Relaxed structures: Fm-3m Pt(111) on Pnma PtGe(011)

12 cells of Pt(111) on 2 of PtGe(011), with [10-1] along [100]; the film is strained by +3.4% and −1.3% in the plane and −1.2% along its normal. The learned potential PET-MAD placed the film on the substrate, for up to three pairs of terminations. DFT then relaxed up to 6 Å on each side of the interface, with the rest of the substrate held and the rest of the film rigid, and the same atoms of each slab alone.

The interface (Ge32Pt104), relaxed in r2SCAN+rVV10:
136
Lattice="5.7568 0 0 0 14.2678 0 0 0 38.4" pbc="T T F"
Ge 4.763 3.074 6.985
Ge 3.878 6.644 6.984
Ge 4.763 10.208 6.985
Ge 3.878 13.778 6.984
Pt 2.877 1.638 7.915
Pt 5.756 5.206 7.92
Pt 2.877 8.772 7.915
Pt 5.756 12.34 7.92
Pt 5.699 0.985 8.135
Pt 2.938 4.552 8.133
Pt 5.699 8.119 8.135
Pt 2.938 11.686 8.133
Ge 1.068 3.094 8.928
Ge 1.812 6.663 8.929
Ge 1.068 10.228 8.928
Ge 1.812 13.797 8.929
Ge 4.002 1.337 10.081
Ge 4.634 4.902 10.084
Ge 4.002 8.47 10.081
Ge 4.634 12.036 10.084
Pt 2.84 3.409 10.981
Pt 0.037 6.978 10.983
Pt 2.84 10.543 10.981
Pt 0.037 14.112 10.983
Pt 5.752 2.833 11.27
Pt 2.883 6.4 11.27
Pt 5.752 9.967 11.27
Pt 2.883 13.534 11.27
Ge 1.809 1.363 12.188
Ge 1.07 4.93 12.188
Ge 1.809 8.497 12.188
Ge 1.07 12.064 12.188
Ge 3.948 3.243 13.216
Ge 4.687 6.81 13.216
Ge 3.948 10.377 13.216
Ge 4.687 13.944 13.216
Pt 5.755 1.783 14.092
Pt 2.891 5.343 14.138
Pt 5.743 8.909 14.145
Pt 2.89 12.475 14.11
Pt 2.886 1.173 14.429
Pt 5.753 4.734 14.416
Pt 2.882 8.314 14.445
Pt 0.007 11.862 14.425
Ge 1.77 3.262 15.336
Ge 1.111 6.828 15.316
Ge 1.087 13.977 15.285
Ge 1.799 10.415 15.377
Ge 4.666 1.607 16.378
Ge 3.911 5.137 16.448
Ge 3.923 12.277 16.409
Ge 4.664 8.73 16.459
Pt 2.857 0.128 17.226
Pt 0.004 3.72 17.26
Pt 0.023 10.886 17.288
Pt 2.881 7.254 17.382
Pt 5.707 13.761 17.432
Pt 2.869 2.998 17.523
Pt 5.739 6.594 17.472
Pt 2.944 10.217 17.603
Ge 1.042 8.746 18.202
Ge 0.806 1.616 18.358
Ge 1.866 5.091 18.389
Ge 1.851 12.45 18.374
Pt 3.507 13.597 20.016
Pt 4.934 11.205 20.054
Pt 4.914 1.731 20.205
Pt 0.507 4.114 20.203
Pt 3.489 4.135 20.164
Pt 4.892 6.498 20.151
Pt 3.508 8.867 20.177
Pt 0.546 13.602 20.219
Pt 2.168 1.735 20.28
Pt 2.044 6.576 20.27
Pt 2.058 11.151 20.333
Pt 0.513 8.86 20.441
Pt 2.021 0.102 22.479
Pt 4.878 0.123 22.471
Pt 0.593 2.484 22.505
Pt 3.482 2.509 22.518
Pt 2.013 4.864 22.493
Pt 4.883 4.875 22.489
Pt 3.48 7.268 22.499
Pt 4.84 9.675 22.542
Pt 0.562 12.003 22.489
Pt 3.484 12.049 22.45
Pt 0.572 7.215 22.569
Pt 2.022 9.623 22.581
Pt 0.568 0.878 24.735
Pt 3.441 0.883 24.732
Pt 2.01 3.258 24.735
Pt 4.896 3.257 24.738
Pt 0.568 5.621 24.749
Pt 3.449 5.634 24.722
Pt 4.879 8.023 24.75
Pt 0.554 10.406 24.745
Pt 2.002 12.779 24.72
Pt 4.879 12.787 24.716
Pt 2.015 8.007 24.762
Pt 3.436 10.426 24.758
Pt 2.003 1.655 26.951
Pt 4.882 1.655 26.951
Pt 0.564 4.033 26.951
Pt 3.443 4.033 26.951
Pt 2.003 6.411 26.951
Pt 4.882 6.411 26.951
Pt 0.564 8.789 26.951
Pt 3.443 8.789 26.951
Pt 2.003 11.167 26.951
Pt 4.882 11.167 26.951
Pt 0.564 13.545 26.951
Pt 3.443 13.545 26.951
Pt 2.005 0.032 29.168
Pt 4.883 0.032 29.168
Pt 0.566 2.41 29.168
Pt 3.444 2.41 29.168
Pt 2.005 4.788 29.168
Pt 4.883 4.788 29.168
Pt 0.566 7.166 29.168
Pt 3.444 7.166 29.168
Pt 2.005 9.544 29.168
Pt 4.883 9.544 29.168
Pt 0.566 11.922 29.168
Pt 3.444 11.922 29.168
Pt 0.568 0.78 31.421
Pt 3.446 0.78 31.421
Pt 2.007 3.158 31.421
Pt 4.885 3.158 31.421
Pt 0.568 5.536 31.421
Pt 3.446 5.536 31.421
Pt 2.007 7.914 31.421
Pt 4.885 7.914 31.421
Pt 0.568 10.292 31.421
Pt 3.446 10.292 31.421
Pt 2.007 12.67 31.421
Pt 4.885 12.67 31.421

The strained slab of Fm-3m Pt(111) alone (Pt72), relaxed in r2SCAN+rVV10:
72
Lattice="5.7568 0 0 0 14.2678 0 0 0 25.6" pbc="T T F"
Pt 2.013 1.755 7.24
Pt 4.892 1.755 7.24
Pt 0.573 4.133 7.24
Pt 3.452 4.133 7.24
Pt 2.013 6.511 7.24
Pt 4.891 6.511 7.24
Pt 0.573 8.889 7.24
Pt 3.453 8.889 7.24
Pt 2.014 11.267 7.24
Pt 4.892 11.267 7.24
Pt 0.575 13.645 7.24
Pt 3.453 13.645 7.24
Pt 2.013 0.115 9.494
Pt 4.891 0.115 9.495
Pt 0.573 2.493 9.495
Pt 3.452 2.493 9.494
Pt 2.012 4.871 9.494
Pt 4.89 4.871 9.495
Pt 0.572 7.249 9.494
Pt 3.451 7.249 9.494
Pt 2.012 9.627 9.494
Pt 4.89 9.627 9.495
Pt 0.573 12.005 9.495
Pt 3.451 12.005 9.494
Pt 0.573 0.883 11.704
Pt 3.451 0.883 11.703
Pt 2.012 3.261 11.703
Pt 4.89 3.261 11.704
Pt 0.573 5.639 11.703
Pt 3.451 5.639 11.704
Pt 2.011 8.017 11.703
Pt 4.89 8.017 11.704
Pt 0.572 10.395 11.704
Pt 3.45 10.395 11.703
Pt 2.011 12.773 11.704
Pt 4.89 12.773 11.703
Pt 2.012 1.646 13.909
Pt 4.891 1.646 13.909
Pt 0.573 4.024 13.909
Pt 3.451 4.024 13.909
Pt 2.012 6.402 13.909
Pt 4.891 6.402 13.909
Pt 0.573 8.78 13.909
Pt 3.451 8.78 13.909
Pt 2.012 11.158 13.909
Pt 4.891 11.158 13.909
Pt 0.573 13.536 13.909
Pt 3.451 13.536 13.909
Pt 2.013 0.024 16.126
Pt 4.892 0.024 16.126
Pt 0.574 2.402 16.126
Pt 3.453 2.402 16.126
Pt 2.013 4.779 16.126
Pt 4.892 4.779 16.126
Pt 0.574 7.157 16.126
Pt 3.453 7.157 16.126
Pt 2.013 9.536 16.126
Pt 4.892 9.536 16.126
Pt 0.574 11.914 16.126
Pt 3.453 11.914 16.126
Pt 0.576 0.771 18.38
Pt 3.455 0.771 18.38
Pt 2.016 3.149 18.38
Pt 4.894 3.149 18.38
Pt 0.576 5.527 18.38
Pt 3.455 5.527 18.38
Pt 2.016 7.905 18.38
Pt 4.894 7.905 18.38
Pt 0.576 10.283 18.38
Pt 3.455 10.283 18.38
Pt 2.016 12.661 18.38
Pt 4.894 12.661 18.38
